Relaxed structures: Im-3m Ta(111) on P63/mmc MoTe2(0001)

4 cells of Ta(111) on 7 of MoTe2(0001), with [01-1] along [5-4-10]; the film is strained by +0.7% and +0.7% in the plane and −0.6% along its normal. The learned potential PET-MAD placed the film on the substrate, for up to three pairs of terminations. DFT then relaxed up to 6 Å on each side of the interface, with the rest of the substrate held and the rest of the film rigid, and the same atoms of each slab alone.

The strained slab of Im-3m Ta(111) alone (Ta52), relaxed in r2SCAN+rVV10:
52
Lattice="-1.7729 9.2123 0 -7.0916 -6.1415 0 0 0 24" pbc="T T F"
Ta -5.336 -2 6.674
Ta -1.791 1.071 6.674
Ta -6.223 2.606 6.674
Ta -2.676 5.677 6.674
Ta -6.222 -4.557 7.385
Ta -2.676 -1.487 7.385
Ta -7.108 0.049 7.385
Ta -3.563 3.12 7.385
Ta -4.448 0.562 8.14
Ta -0.903 3.633 8.14
Ta -5.335 5.168 8.14
Ta -1.789 8.239 8.14
Ta -5.34 -2.011 9.245
Ta -1.794 1.059 9.245
Ta -6.226 2.595 9.245
Ta -2.681 5.665 9.245
Ta -6.228 -4.574 10.143
Ta -2.682 -1.503 10.143
Ta -7.114 0.032 10.143
Ta -3.569 3.103 10.143
Ta -4.46 0.529 11.05
Ta -0.914 3.6 11.05
Ta -5.347 5.135 11.05
Ta -1.801 8.206 11.05
Ta -5.356 -2.056 11.995
Ta -1.81 1.015 11.995
Ta -6.242 2.55 11.995
Ta -2.697 5.621 11.995
Ta -6.242 -4.614 12.947
Ta -2.696 -1.543 12.947
Ta -7.128 -0.008 12.947
Ta -3.583 3.063 12.947
Ta -4.468 0.505 13.899
Ta -0.922 3.576 13.899
Ta -5.354 5.111 13.899
Ta -1.808 8.182 13.899
Ta -5.354 -2.052 14.794
Ta -1.808 1.019 14.794
Ta -6.24 2.555 14.794
Ta -2.694 5.625 14.794
Ta -6.235 -4.609 15.903
Ta -2.689 -1.538 15.903
Ta -7.122 -0.003 15.903
Ta -3.576 3.068 15.903
Ta -4.461 0.508 16.635
Ta -0.915 3.579 16.635
Ta -5.347 5.114 16.635
Ta -1.802 8.185 16.635
Ta -5.351 -2.049 17.372
Ta -1.805 1.021 17.372
Ta -6.237 2.557 17.372
Ta -2.691 5.628 17.372
